Relaxed point defects in HfZr3O8 (P1)

Each is one defect in a periodic cell, named by the atoms that it adds and removes. Nearby atoms may have rearranged, and its site needn't be the most stable one. Unless it was free, the lattice is the bulk crystal's, which may come from another functional.

Nb in place of one Zr atom (Hf8NbO64Zr23, charge -1, atomic moments summing to 1.8 μB), loosely relaxed in r2SCAN:
96
Lattice="0.0025 0.0176 10.5525 -10.1232 0.0099 5.2756 -0.0261 -10.1681 5.2788" pbc="T T T"
O -0.983 -1.262 1.593
Zr -2.359 -0.001 2.647
O -4.053 -0.717 3.542
O -1.362 -3.821 4.037
O -1.369 -6.356 4.244
O -6.418 -1.258 4.243
O -1.356 -1.264 4.243
O -4.052 -3.292 4.757
Hf -0.014 -5.096 5.291
Hf -10.122 0.005 5.282
Hf -5.064 0.008 5.275
Hf -0.001 0.002 5.276
Zr -2.388 -7.628 5.607
Zr -7.416 -2.56 5.611
Zr -2.364 -2.541 5.611
O -3.406 -5.797 6.169
O -8.447 -0.726 6.159
O -3.383 -0.704 6.161
O -1.011 -8.901 6.639
O -6.026 -3.822 6.688
O -0.982 -3.816 6.656
O -6.06 -6.347 6.86
O -1.025 -6.347 6.866
O -6.04 -1.264 6.859
O -0.988 -1.255 6.865
O -3.371 -8.334 7.396
O -8.401 -3.246 7.403
O -3.342 -3.234 7.4
Zr -7.434 -5.096 7.931
Zr -2.378 -5.086 7.928
Zr -7.423 -0.019 7.919
Zr -2.362 0.004 7.923
Zr -5.082 -7.627 8.25
Zr -10.119 -2.547 8.253
Zr -5.059 -2.545 8.262
O -9.138 -5.803 8.811
O -4.075 -5.802 8.821
O -9.111 -0.735 8.826
O -4.055 -0.713 8.814
O -6.429 -8.902 9.306
O -1.367 -8.893 9.301
O -6.421 -3.82 9.33
O -1.362 -3.807 9.307
O -6.444 -6.348 9.498
O -1.386 -6.338 9.519
O -6.413 -1.265 9.521
O -1.357 -1.251 9.523
O -9.128 -8.388 10.015
O -4.072 -8.364 10.032
O -9.113 -3.302 10.024
O -4.048 -3.278 10.027
Hf -5.083 -5.083 10.563
Hf -5.064 0.011 10.554
Zr -7.451 -7.61 10.911
Zr -2.376 -7.615 10.887
Zr -7.424 -2.544 10.905
Zr -2.359 -2.534 10.895
O -8.503 -5.868 11.427
O -3.371 -5.769 11.43
O -8.448 -0.706 11.441
O -3.38 -0.695 11.436
O -6.062 -8.9 11.942
O -0.995 -8.895 11.93
O -5.977 -3.764 11.949
O -0.97 -3.804 11.938
O -5.994 -6.341 12.068
O -0.99 -6.34 12.138
O -6.046 -1.23 12.144
O -8.421 -3.236 12.646
O -8.452 -8.391 12.663
O -3.362 -8.316 12.674
O -3.327 -3.218 12.687
Nb -7.4 -5.056 13.167
Zr -2.367 -5.074 13.195
Zr -7.421 0.018 13.2
Zr -10.11 -7.583 13.529
Zr -5.091 -7.603 13.521
Zr -10.113 -2.532 13.528
Zr -5.074 -2.544 13.538
O -9.149 -5.815 14.127
O -4.053 -5.791 14.095
O -9.117 -0.704 14.086
O -6.44 -8.903 14.578
O -1.373 -8.89 14.577
O -6.424 -3.784 14.648
O -6.399 -6.36 14.804
O -9.126 -8.378 15.31
O -4.072 -8.367 15.301
O -9.132 -3.256 15.313
Hf -10.12 -5.069 15.813
Hf -5.086 -5.068 15.825
Zr -7.436 -7.605 16.144
O -8.448 -5.774 16.726
O -6.057 -8.879 17.201
O -8.42 -8.313 17.945
Zr -10.129 -7.61 18.802

Sb in place of one Hf atom (Hf7O64SbZr24, charge +1), loosely relaxed in r2SCAN:
96
Lattice="0.0025 0.0176 10.5525 -10.1232 0.0099 5.2756 -0.0261 -10.1681 5.2788" pbc="T T T"
O -0.998 -1.277 1.612
Zr -2.366 -0.027 2.656
O -4.067 -0.726 3.542
O -1.364 -3.828 4.038
O -1.368 -6.366 4.226
O -6.442 -1.26 4.233
O -1.364 -1.263 4.258
O -4.066 -3.291 4.75
Hf -5.076 -5.082 5.28
Hf -0.013 -5.094 5.277
Hf -5.078 0.001 5.273
Hf -0.003 0.005 5.276
Zr -2.396 -7.617 5.594
Zr -7.433 -2.558 5.598
Zr -2.371 -2.553 5.613
O -8.531 -0.659 6.139
O -3.392 -5.802 6.16
O -3.414 -0.723 6.173
O -0.956 -8.97 6.586
O -6.046 -3.809 6.652
O -0.973 -3.824 6.663
O -0.999 -6.374 6.857
O -6.054 -6.341 6.862
O -1.011 -1.259 6.885
O -6.12 -1.246 6.856
O -3.318 -8.327 7.392
O -3.356 -3.255 7.393
O -8.418 -3.244 7.383
Zr -7.429 -5.084 7.923
Zr -2.366 -5.091 7.923
Zr -2.384 0.011 7.898
Zr -5.051 -7.622 8.249
Zr -5.068 -2.533 8.242
Zr -10.126 -2.543 8.252
O -9.117 -5.823 8.824
O -4.053 -5.811 8.822
O -9.109 -0.723 8.828
O -4.042 -0.725 8.82
O -6.428 -8.892 9.309
O -1.351 -8.894 9.275
O -6.422 -3.806 9.3
O -1.372 -3.786 9.303
O -6.416 -6.339 9.515
O -1.358 -6.331 9.517
O -6.418 -1.249 9.521
O -1.297 -1.22 9.592
O -9.125 -8.393 10.039
O -4.061 -8.384 10.024
O -9.118 -3.295 10.03
O -4.065 -3.274 10.024
Hf -5.069 -5.063 10.553
Hf -5.059 0.002 10.557
Zr -7.409 -7.604 10.891
Zr -2.376 -7.61 10.864
Zr -7.432 -2.53 10.883
Zr -2.373 -2.537 10.906
O -8.456 -5.79 11.444
O -3.395 -5.788 11.439
O -3.39 -0.709 11.448
O -8.465 -0.706 11.47
O -6.044 -8.885 11.935
O -0.996 -8.887 11.912
O -6.048 -3.801 11.933
O -0.986 -3.81 11.935
O -6.055 -6.331 12.135
O -0.994 -6.331 12.129
O -6.048 -1.243 12.134
O -8.407 -8.307 12.673
O -3.338 -8.316 12.68
O -8.407 -3.222 12.684
O -3.351 -3.238 12.675
Zr -7.463 -10.142 13.225
Zr -7.43 -5.074 13.197
Zr -2.374 -5.081 13.202
Zr -10.109 -7.6 13.531
Zr -5.069 -7.612 13.523
Zr -10.123 -2.534 13.521
Zr -5.065 -2.529 13.526
O -9.125 -5.787 14.097
O -4.063 -5.799 14.1
O -9.146 -0.646 14.114
O -6.428 -8.888 14.584
O -1.321 -8.916 14.583
O -6.431 -3.799 14.593
O -6.426 -6.333 14.789
O -9.115 -8.369 15.304
O -4.061 -8.373 15.297
O -9.127 -3.262 15.299
Hf -10.133 -5.053 15.834
Zr -7.428 -7.603 16.159
O -8.459 -5.779 16.717
O -6.044 -8.885 17.213
O -8.407 -8.302 17.952
Zr -7.423 -10.142 18.465
Zr -10.124 -7.584 18.756
Sb -10.127 -10.078 21.043

Ta in place of one Zr atom (Hf8O64TaZr23, charge -1, atomic moments summing to 1.6 μB), loosely relaxed in r2SCAN:
96
Lattice="0.0025 0.0176 10.5525 -10.1232 0.0099 5.2756 -0.0261 -10.1681 5.2788" pbc="T T T"
Hf 0.001 -0.002 0.009
O -0.983 -1.261 1.595
Zr -2.364 -0.001 2.647
O -4.054 -0.719 3.545
O -1.364 -3.824 4.04
O -1.368 -6.356 4.24
O -6.417 -1.262 4.244
O -1.358 -1.264 4.245
O -4.067 -3.296 4.759
Hf -0.014 -5.094 5.293
Hf -0.001 -0.002 5.281
Zr -2.39 -7.627 5.605
Zr -7.422 -2.556 5.608
Zr -2.371 -2.541 5.611
O -3.408 -5.795 6.165
O -8.448 -0.728 6.16
O -3.387 -0.707 6.163
O -1.008 -8.897 6.648
O -6.031 -3.817 6.675
O -0.981 -3.809 6.654
O -6.056 -6.346 6.851
O -1.015 -6.343 6.859
O -6.043 -1.257 6.861
O -0.994 -1.255 6.866
O -3.37 -8.333 7.395
O -8.402 -3.249 7.405
O -3.346 -3.238 7.398
Zr -7.433 -5.096 7.93
Zr -2.372 -5.081 7.924
Zr -7.429 -0.018 7.925
Zr -2.363 0.006 7.924
Zr -5.082 -7.626 8.252
Zr -10.121 -2.549 8.255
Zr -5.062 -2.539 8.26
O -9.129 -5.809 8.821
O -4.062 -5.804 8.821
O -9.113 -0.74 8.833
O -4.056 -0.713 8.816
O -6.43 -8.902 9.311
O -1.369 -8.893 9.305
O -6.417 -3.82 9.322
O -1.361 -3.804 9.306
O -6.433 -6.347 9.498
O -1.359 -6.337 9.514
O -6.418 -1.268 9.525
O -1.355 -1.251 9.523
O -9.13 -8.38 10.02
O -4.068 -8.366 10.03
O -9.115 -3.305 10.023
O -4.049 -3.276 10.03
Hf -5.093 -10.157 10.557
Hf -5.078 -5.077 10.557
Hf -5.068 0.008 10.556
Zr -7.452 -7.597 10.927
Zr -2.372 -7.611 10.886
Zr -7.429 -2.558 10.914
Zr -2.357 -2.532 10.894
O -8.475 -5.829 11.444
O -3.371 -5.775 11.428
O -3.379 -0.695 11.437
O -8.461 -0.736 11.46
O -6.056 -8.885 11.946
O -0.994 -8.894 11.931
O -0.967 -3.807 11.936
O -5.983 -3.771 11.969
O -5.998 -6.3 12.08
O -0.987 -6.337 12.136
O -6.042 -1.23 12.142
O -8.461 -8.4 12.665
O -3.363 -8.317 12.671
O -8.413 -3.317 12.669
O -3.325 -3.22 12.686
Ta -7.401 -5.074 13.149
Zr -2.366 -5.076 13.194
Zr -7.418 0.018 13.2
Zr -10.111 -7.588 13.528
Zr -5.094 -7.6 13.52
Zr -5.079 -2.55 13.537
Zr -10.104 -2.532 13.525
O -9.098 -5.79 14.1
O -4.053 -5.792 14.096
O -9.117 -0.703 14.09
O -6.439 -8.901 14.58
O -1.374 -8.89 14.579
O -6.463 -3.806 14.613
O -6.432 -6.337 14.773
O -9.124 -8.384 15.309
O -4.077 -8.362 15.298
O -9.138 -3.249 15.321
Hf -10.11 -5.062 15.809
Hf -5.091 -5.071 15.817
Zr -7.435 -7.602 16.14
O -8.45 -5.775 16.727
O -6.055 -8.878 17.205
O -8.421 -8.319 17.938
Zr -10.128 -7.611 18.805

Ta in place of one Zr atom (Hf8O64TaZr23, atomic moments summing to 0.8 μB), loosely relaxed in r2SCAN:
96
Lattice="0.0025 0.0176 10.5525 -10.1232 0.0099 5.2756 -0.0261 -10.1681 5.2788" pbc="T T T"
Hf -0.004 -0.008 0.005
O -0.985 -1.267 1.591
Zr -2.359 -0.004 2.649
O -4.05 -0.725 3.541
O -1.358 -3.825 4.038
O -1.368 -6.354 4.239
O -6.414 -1.262 4.244
O -1.354 -1.265 4.246
O -4.073 -3.297 4.753
Hf -0.014 -5.091 5.289
Hf -5.06 0.006 5.275
Hf 0.002 -0.005 5.282
Zr -2.382 -7.629 5.607
Zr -7.432 -2.54 5.61
Zr -2.372 -2.543 5.61
O -3.407 -5.794 6.16
O -8.448 -0.709 6.168
O -3.387 -0.716 6.164
O -0.994 -8.901 6.655
O -6.044 -3.811 6.655
O -0.975 -3.811 6.658
O -6.059 -6.345 6.85
O -1.007 -6.345 6.855
O -0.991 -1.26 6.867
O -6.048 -1.25 6.865
O -3.361 -8.332 7.393
O -8.41 -3.251 7.405
O -3.347 -3.243 7.397
Zr -7.432 -5.09 7.924
Zr -2.374 -5.086 7.918
Zr -7.422 0.001 7.926
Zr -2.36 0.001 7.921
Zr -5.071 -7.626 8.249
Zr -5.058 -2.536 8.248
Zr -10.12 -2.541 8.256
O -9.115 -5.814 8.839
O -4.059 -5.804 8.823
O -9.11 -0.726 8.825
O -4.053 -0.716 8.819
O -6.434 -8.899 9.305
O -1.367 -8.894 9.308
O -6.417 -3.815 9.313
O -1.359 -3.808 9.3
O -6.421 -6.346 9.518
O -1.343 -6.337 9.515
O -6.417 -1.26 9.523
O -1.35 -1.26 9.516
O -9.137 -8.374 10.026
O -4.064 -8.373 10.022
O -9.114 -3.291 10.044
O -4.057 -3.285 10.032
Hf -5.073 -5.074 10.556
Hf -5.059 0.013 10.556
Zr -7.447 -7.619 10.889
Zr -2.369 -7.622 10.882
Zr -7.414 -2.546 10.891
Zr -2.361 -2.534 10.891
O -3.407 -5.803 11.446
O -3.377 -0.698 11.437
O -8.462 -5.798 11.477
O -8.459 -0.744 11.458
O -6.048 -8.879 11.927
O -0.991 -8.897 11.93
O -0.976 -3.811 11.932
O -6.004 -3.794 11.958
O -0.997 -6.337 12.138
O -6.045 -1.244 12.138
O -6.108 -6.316 12.157
O -8.424 -8.344 12.667
O -3.358 -8.325 12.668
O -8.377 -3.312 12.701
O -3.334 -3.234 12.679
Ta -7.426 -5.056 13.169
Zr -2.369 -5.079 13.199
Zr -7.417 0.011 13.198
Zr -10.115 -7.603 13.521
Zr -5.074 -7.608 13.52
Zr -10.119 -2.53 13.528
Zr -5.066 -2.54 13.531
O -9.075 -5.798 14.09
O -4.067 -5.795 14.095
O -9.107 -0.715 14.096
O -6.429 -8.89 14.58
O -1.373 -8.894 14.582
O -6.471 -3.796 14.58
O -6.46 -6.315 14.76
O -9.12 -8.382 15.303
O -4.075 -8.356 15.3
O -9.138 -3.25 15.318
Hf -10.117 -5.058 15.824
Hf -5.092 -5.069 15.818
Zr -7.437 -7.606 16.147
O -8.461 -5.783 16.73
O -6.056 -8.884 17.205
O -8.423 -8.322 17.94
Zr -10.132 -7.611 18.801

Se in place of one Zr atom (Hf8O64SeZr23, charge +2), loosely relaxed in r2SCAN:
96
Lattice="0.0025 0.0176 10.5525 -10.1232 0.0099 5.2756 -0.0261 -10.1681 5.2788" pbc="T T T"
O -0.996 -1.302 1.567
O -4.08 -0.695 3.544
O -1.317 -3.764 4.038
O -1.396 -1.162 4.234
O -6.426 -1.245 4.252
O -1.29 -6.319 4.362
O -3.996 -3.329 4.726
Hf -5.015 -5.065 5.289
Hf -5.089 0.008 5.28
Zr -2.419 -7.66 5.551
Zr -2.339 -2.551 5.613
Zr -7.413 -2.529 5.599
O -3.313 -5.797 6.214
O -3.437 -0.788 6.173
O -8.484 -0.721 6.185
O -1.276 -9.085 6.35
O -6.019 -3.793 6.642
O -0.959 -3.927 6.679
O -0.963 -1.287 6.828
O -6.022 -6.333 6.867
O -6.066 -1.234 6.866
O -0.888 -6.635 7.161
O -3.415 -8.352 7.364
O -8.416 -3.253 7.374
O -3.309 -3.287 7.405
Zr -2.389 -10.146 7.827
Zr -7.392 -5.048 7.927
Zr -7.444 -0.028 7.933
Zr -2.371 -0.02 7.874
Zr -2.355 -5.132 7.968
Zr -0.005 -2.572 8.248
Zr -10.109 -2.489 8.226
Zr -5.015 -2.519 8.227
Zr -5.068 -7.653 8.252
O -9.047 -5.839 8.844
O -9.105 -0.716 8.834
O -4.055 -0.715 8.821
O -1.083 -8.817 8.95
O -3.984 -5.882 8.903
O -6.446 -8.877 9.291
O -1.339 -3.88 9.348
O -6.388 -3.793 9.299
O -6.407 -6.327 9.531
O -1.377 -1.284 9.484
O -6.424 -1.239 9.491
O -1.198 -6.442 9.599
O -9.125 -8.405 10.015
O -4.035 -8.43 10.012
O -9.087 -3.272 9.999
O -4.041 -3.306 10.009
Hf -0.032 -10.144 10.522
Hf -10.04 -5.013 10.531
Hf -0.018 -0.01 10.509
Hf -5.069 -5.048 10.566
Hf -5.076 -0.001 10.555
Zr -7.499 -7.539 10.831
Zr -2.365 -2.55 10.887
Zr -7.415 -2.5 10.877
Zr -2.488 -7.555 10.951
O -8.456 -0.662 11.398
O -3.386 -5.77 11.491
O -8.425 -5.749 11.465
O -3.459 -0.801 11.463
O -1.108 -8.892 11.769
O -6.271 -8.85 11.933
O -6.041 -3.783 11.929
O -0.969 -3.803 11.962
O -6.089 -1.237 12.136
O -6.044 -6.302 12.154
O -1.024 -6.313 12.229
O -3.477 -8.379 12.631
O -8.414 -3.242 12.648
O -3.346 -3.268 12.676
O -8.828 -8.223 12.782
Zr -7.364 -5.015 13.193
Zr -7.442 0.016 13.196
Zr -2.366 -5.042 13.286
Zr -5.125 -7.621 13.542
Zr -5.02 -2.468 13.518
Se -10.034 -7.443 13.786
O -9.121 -5.904 14.09
O -9.109 -0.767 14.069
O -4.005 -5.882 14.157
O -1.363 -8.865 14.402
O -6.526 -8.861 14.587
O -6.36 -3.776 14.574
O -6.413 -6.292 14.805
O -4.106 -8.403 15.284
O -9.219 -8.153 15.289
O -9.064 -3.361 15.262
Hf -10.11 -5.029 15.947
Zr -7.373 -7.565 16.195
O -8.429 -5.771 16.741
O -6.063 -8.875 17.207
O -8.474 -8.347 17.87
Zr -10.118 -7.582 18.791

Se in place of one Zr atom (Hf8O64SeZr23), loosely relaxed in r2SCAN:
96
Lattice="0.0025 0.0176 10.5525 -10.1232 0.0099 5.2756 -0.0261 -10.1681 5.2788" pbc="T T T"
O -0.981 -1.306 1.585
Zr -0.013 -2.564 2.983
O -4.064 -0.682 3.543
O -1.36 -3.86 4.045
O -1.377 -6.379 4.203
O -1.349 -1.335 4.234
O -6.419 -1.245 4.247
O -4.054 -3.29 4.745
Hf -5.056 -5.071 5.271
Hf -0.03 -5.117 5.283
Hf -0.086 -0.026 5.271
Zr -2.346 -7.642 5.622
Zr -2.369 -2.567 5.622
Zr -7.43 -2.53 5.591
O -3.406 -5.8 6.166
O -8.45 -0.688 6.178
O -3.402 -0.728 6.163
O -1.119 -9.008 6.557
O -6.053 -3.808 6.628
O -0.959 -3.811 6.668
O -0.976 -6.329 6.777
O -0.995 -1.258 6.849
O -6.073 -6.342 6.852
O -6.05 -1.257 6.865
O -3.368 -8.321 7.412
O -3.337 -3.272 7.4
O -8.415 -3.23 7.38
Zr -2.344 -10.138 7.925
Zr -7.446 -5.065 7.916
Zr -2.313 -5.149 7.91
Zr -7.412 -0.038 7.946
Zr -2.367 -0.002 7.92
Zr -5.039 -2.548 8.232
Zr -5.058 -7.625 8.26
O -9.115 -5.817 8.822
O -4.056 -5.798 8.807
O -9.138 -0.679 8.816
O -4.064 -0.713 8.814
O -6.464 -8.883 9.293
O -6.417 -3.8 9.284
O -1.345 -3.823 9.31
O -1.533 -9.015 9.467
O -6.432 -6.325 9.505
O -1.364 -6.327 9.547
O -1.365 -1.27 9.511
O -6.428 -1.248 9.503
O -9.12 -3.277 10.02
O -4.063 -3.269 10.027
O -9.135 -8.369 10.052
O -4.147 -8.318 10.071
Hf -5.042 -5.071 10.532
Hf -5.097 -10.141 10.56
Hf -0.06 -5.08 10.6
Hf -5.052 0.007 10.559
Hf -0.026 0 10.561
Zr -7.443 -7.572 10.838
Zr -2.361 -7.645 10.86
Zr -7.444 -2.52 10.87
Zr -2.373 -2.535 10.894
O -3.383 -5.766 11.438
O -8.416 -5.744 11.429
O -8.463 -0.674 11.418
O -3.418 -0.751 11.455
O -6.149 -8.888 11.944
O -6.034 -3.796 11.912
O -0.98 -3.826 11.945
O -0.968 -8.895 11.961
O -0.996 -6.352 12.139
O -6.024 -6.327 12.12
O -6.073 -1.242 12.133
O -3.382 -8.346 12.656
O -8.403 -3.241 12.664
O -3.34 -3.246 12.684
O -8.417 -8.176 12.776
Zr -7.341 -5.039 13.143
Zr -2.379 -5.104 13.202
Zr -7.435 0.012 13.188
Zr -5.072 -7.631 13.534
Zr -0.018 -7.632 13.523
Zr -10.124 -2.537 13.524
Zr -5.026 -2.478 13.517
Se -9.797 -7.52 13.684
O -9.09 -5.926 14.071
O -4.072 -5.812 14.092
O -9.109 -0.731 14.093
O -1.362 -8.904 14.548
O -6.467 -8.884 14.606
O -6.395 -3.775 14.552
O -6.431 -6.315 14.78
O -9.185 -8.264 15.243
O -4.072 -8.376 15.3
O -9.09 -3.346 15.27
Zr -7.37 -7.582 16.2
O -8.467 -5.781 16.703
O -6.035 -8.879 17.217
O -8.427 -8.317 17.899

Se in place of one Zr atom (Hf8O64SeZr23, charge -2), loosely relaxed in r2SCAN:
96
Lattice="0.0025 0.0176 10.5525 -10.1232 0.0099 5.2756 -0.0261 -10.1681 5.2788" pbc="T T T"
O -0.964 -1.34 1.593
Zr -0.016 -2.617 2.994
O -4.051 -0.712 3.52
O -1.384 -3.9 4.067
O -1.395 -6.409 4.182
O -1.348 -1.39 4.218
O -6.413 -1.247 4.232
O -4.085 -3.296 4.756
Hf -0.059 -5.161 5.296
Hf -0.082 -0.083 5.26
Hf -5.03 0.006 5.252
Zr -2.336 -7.67 5.62
Zr -2.363 -2.606 5.636
Zr -7.421 -2.505 5.625
O -3.435 -5.813 6.177
O -3.372 -0.749 6.151
O -8.381 -0.64 6.166
O -1.153 -9.075 6.505
O -1.014 -6.367 6.74
O -0.975 -3.854 6.682
O -6.041 -3.836 6.663
O -6.091 -6.356 6.836
O -0.961 -1.322 6.843
O -6.023 -1.294 6.855
O -3.364 -8.331 7.417
O -3.338 -3.29 7.405
O -8.378 -3.245 7.437
Zr -2.315 -10.148 7.923
Zr -2.276 -5.192 7.92
Zr -7.448 -5.092 7.907
Zr -7.394 -0.067 7.933
Zr -2.318 -0.045 7.917
Zr -5.055 -7.624 8.249
Zr -5.024 -2.585 8.248
O -9.141 -5.796 8.797
O -4.058 -5.801 8.819
O -9.113 -0.77 8.81
O -4.042 -0.727 8.799
O -6.449 -8.899 9.283
O -6.434 -3.832 9.296
O -1.508 -3.799 9.386
O -1.586 -9.089 9.527
O -6.448 -6.344 9.496
O -6.39 -1.257 9.493
O -1.372 -1.276 9.497
O -1.31 -6.334 9.55
O -9.145 -8.35 10.052
O -4.138 -8.318 10.057
O -9.14 -3.3 10.068
O -4.124 -3.257 10.073
Hf -0.068 -5.002 10.547
Hf -5.028 0.009 10.547
Hf 0.002 -0.049 10.548
Hf -5.076 -5.097 10.559
Zr -7.436 -2.503 10.847
Zr -2.321 -7.666 10.857
Zr -7.413 -7.633 10.859
Zr -2.385 -2.541 10.905
O -3.399 -5.787 11.44
O -3.395 -0.735 11.439
O -8.405 -0.603 11.363
O -8.453 -5.787 11.456
O -6.052 -8.934 11.927
O -6.071 -3.836 11.94
O -0.932 -8.936 11.971
O -1.006 -3.856 11.988
O -6.055 -6.366 12.106
O -1.003 -6.386 12.136
O -6.022 -1.242 12.106
O -8.32 -8.375 12.685
O -3.349 -8.351 12.652
O -3.365 -3.261 12.694
O -8.269 -2.966 12.668
Zr -2.381 -5.137 13.19
Zr -7.5 -4.99 13.177
Zr -7.436 -0.005 13.157
Zr -5.066 -7.63 13.494
Zr -5.065 -2.511 13.521
Zr -10.066 -2.64 13.596
Se -9.572 -7.567 13.717
O -9.35 -4.746 13.962
O -9.132 -0.646 14.041
O -4.095 -5.803 14.088
O -1.357 -8.924 14.537
O -6.439 -8.887 14.579
O -6.467 -3.768 14.605
O -6.471 -6.304 14.753
O -9.133 -8.435 15.292
O -4.072 -8.366 15.289
O -9.281 -2.917 15.542
Hf -5.077 -5.071 15.826
Zr -7.392 -7.607 16.146
O -8.475 -5.754 16.603
O -6.03 -8.88 17.192
O -8.389 -8.268 17.917
Zr -10.134 -7.65 18.793

Se in place of one Zr atom (Hf8O64SeZr23, charge -1, atomic moments summing to 0.8 μB), loosely relaxed in r2SCAN:
96
Lattice="0.0025 0.0176 10.5525 -10.1232 0.0099 5.2756 -0.0261 -10.1681 5.2788" pbc="T T T"
O -0.969 -1.323 1.584
Zr -0.013 -2.593 2.99
O -4.063 -0.693 3.532
O -1.37 -3.881 4.068
O -1.389 -6.393 4.186
O -1.349 -1.36 4.228
O -6.419 -1.243 4.242
O -4.062 -3.293 4.754
Hf -0.039 -5.147 5.296
Hf -0.08 -0.056 5.269
Zr -2.355 -7.653 5.606
Zr -2.359 -2.597 5.634
Zr -7.421 -2.515 5.614
O -3.419 -5.802 6.168
O -8.418 -0.653 6.174
O -3.383 -0.741 6.153
O -1.144 -9.044 6.518
O -1.005 -6.371 6.75
O -6.04 -3.825 6.653
O -0.946 -3.844 6.694
O -6.07 -6.353 6.838
O -0.97 -1.292 6.847
O -6.029 -1.276 6.859
O -3.364 -8.327 7.413
O -3.325 -3.28 7.406
O -8.386 -3.228 7.423
Zr -2.342 -10.158 7.914
Zr -2.285 -5.183 7.922
Zr -7.445 -5.08 7.913
Zr -7.394 -0.065 7.942
Zr -2.348 -0.024 7.913
Zr -5.024 -2.572 8.244
Zr -5.053 -7.626 8.256
O -9.129 -5.809 8.816
O -4.059 -5.798 8.812
O -9.131 -0.709 8.811
O -4.055 -0.717 8.804
O -6.458 -8.89 9.288
O -6.419 -3.817 9.297
O -1.411 -3.813 9.347
O -1.562 -9.047 9.488
O -6.44 -6.335 9.49
O -1.363 -6.337 9.546
O -6.408 -1.259 9.498
O -1.375 -1.271 9.498
O -9.13 -3.287 10.049
O -4.078 -3.266 10.045
O -9.143 -8.359 10.055
O -4.145 -8.317 10.068
Hf -5.078 -10.15 10.549
Hf -5.06 -5.082 10.546
Hf -0.012 -0.026 10.543
Hf -0.037 -5.054 10.554
Hf -5.042 0.002 10.551
Zr -7.427 -7.592 10.839
Zr -2.347 -7.647 10.862
Zr -7.435 -2.514 10.862
Zr -2.363 -2.55 10.899
O -8.427 -5.77 11.431
O -3.389 -5.771 11.443
O -3.406 -0.747 11.446
O -8.427 -0.624 11.381
O -6.118 -8.911 11.938
O -6.034 -3.797 11.919
O -0.953 -8.915 11.958
O -0.985 -3.84 11.977
O -6.031 -6.351 12.101
O -1 -6.371 12.134
O -6.05 -1.239 12.123
O -3.376 -8.353 12.656
O -8.379 -8.278 12.738
O -3.344 -3.247 12.693
O -8.334 -3.085 12.676
Zr -2.377 -5.116 13.194
Zr -7.411 -5.009 13.164
Zr -7.434 0.003 13.176
Zr -5.079 -7.631 13.511
Zr -0.018 -7.641 13.517
Zr -5.043 -2.497 13.52
Se -9.798 -7.7 13.626
Zr -10.102 -2.586 13.561
O -4.091 -5.809 14.089
O -9.152 -5.234 14.078
O -9.134 -0.673 14.052
O -1.365 -8.91 14.535
O -6.46 -8.894 14.595
O -6.422 -3.767 14.587
O -6.472 -6.324 14.761
O -9.169 -8.301 15.239
O -4.085 -8.371 15.296
O -9.209 -3.067 15.428
Hf -5.07 -5.065 15.822
Zr -7.371 -7.598 16.191
O -8.462 -5.781 16.695
O -6.028 -8.884 17.21
O -8.412 -8.299 17.905

Se in place of one Zr atom (Hf8O64SeZr23, charge +1, atomic moments summing to 0.9 μB), loosely relaxed in r2SCAN:
96
Lattice="0.0025 0.0176 10.5525 -10.1232 0.0099 5.2756 -0.0261 -10.1681 5.2788" pbc="T T T"
O -0.988 -1.306 1.578
Zr -0.005 -2.549 2.977
O -4.073 -0.68 3.544
O -1.348 -3.842 4.043
O -1.369 -1.296 4.232
O -6.422 -1.248 4.246
O -1.351 -6.369 4.25
O -4.042 -3.296 4.742
Hf -5.04 -5.069 5.271
Hf -0.068 -0.023 5.267
Zr -2.37 -7.666 5.601
Zr -2.36 -2.57 5.616
Zr -7.422 -2.529 5.596
O -3.35 -5.787 6.167
O -8.46 -0.695 6.18
O -3.403 -0.735 6.16
O -1.143 -9.019 6.527
O -6.039 -3.807 6.634
O -0.963 -3.853 6.669
O -6.048 -6.343 6.847
O -0.985 -1.276 6.84
O -0.928 -6.399 6.871
O -6.053 -1.25 6.863
O -3.377 -8.324 7.4
O -3.328 -3.269 7.404
O -8.411 -3.234 7.386
Zr -2.36 -10.149 7.897
Zr -7.428 -5.064 7.92
Zr -2.343 -5.127 7.932
Zr -7.428 -0.039 7.943
Zr -2.373 -0.018 7.912
Zr -5.04 -2.541 8.233
Zr -5.064 -7.642 8.258
O -9.097 -5.826 8.824
O -4.042 -5.816 8.821
O -9.143 -0.679 8.819
O -4.071 -0.712 8.815
O -6.466 -8.885 9.294
O -6.41 -3.804 9.292
O -1.347 -3.844 9.328
O -1.447 -8.947 9.367
O -1.287 -6.364 9.534
O -6.422 -6.331 9.507
O -1.372 -1.28 9.503
O -6.436 -1.249 9.495
O -9.138 -8.378 10.043
O -9.117 -3.279 10.02
O -4.06 -3.279 10.021
O -4.121 -8.347 10.062
Hf -5.044 -5.071 10.541
Hf -0.029 -0.008 10.55
Hf -5.106 -10.149 10.563
Hf -10.115 -5.088 10.55
Hf -0.029 -5.056 10.634
Hf -5.065 0 10.557
Zr -7.463 -7.564 10.833
Zr -2.381 -7.644 10.882
Zr -7.438 -2.519 10.873
Zr -2.377 -2.542 10.894
O -3.353 -5.774 11.42
O -8.409 -5.738 11.434
O -8.461 -0.667 11.406
O -3.431 -0.761 11.456
O -6.197 -8.876 11.947
O -1.002 -8.904 11.927
O -6.031 -3.795 11.916
O -0.975 -3.818 11.957
O -6.016 -6.324 12.121
O -6.079 -1.243 12.132
O -0.996 -6.349 12.156
O -3.402 -8.356 12.649
O -3.341 -3.259 12.681
O -8.402 -3.238 12.664
O -8.53 -8.165 12.783
Zr -7.329 -5.03 13.149
Zr -2.371 -5.094 13.221
Zr -7.439 0.009 13.188
Zr -5.083 -7.635 13.533
Zr -0.018 -7.632 13.523
Zr -10.122 -2.544 13.527
Zr -5.022 -2.475 13.517
Se -9.878 -7.445 13.724
O -9.1 -5.892 14.071
O -4.055 -5.828 14.098
O -9.114 -0.737 14.084
O -1.371 -8.902 14.524
O -6.493 -8.878 14.603
O -6.381 -3.779 14.561
O -6.426 -6.31 14.777
O -4.089 -8.382 15.299
O -9.221 -8.208 15.251
O -9.087 -3.341 15.276
Zr -7.364 -7.576 16.198
O -8.444 -5.769 16.705
O -6.043 -8.881 17.217
O -8.445 -8.323 17.879
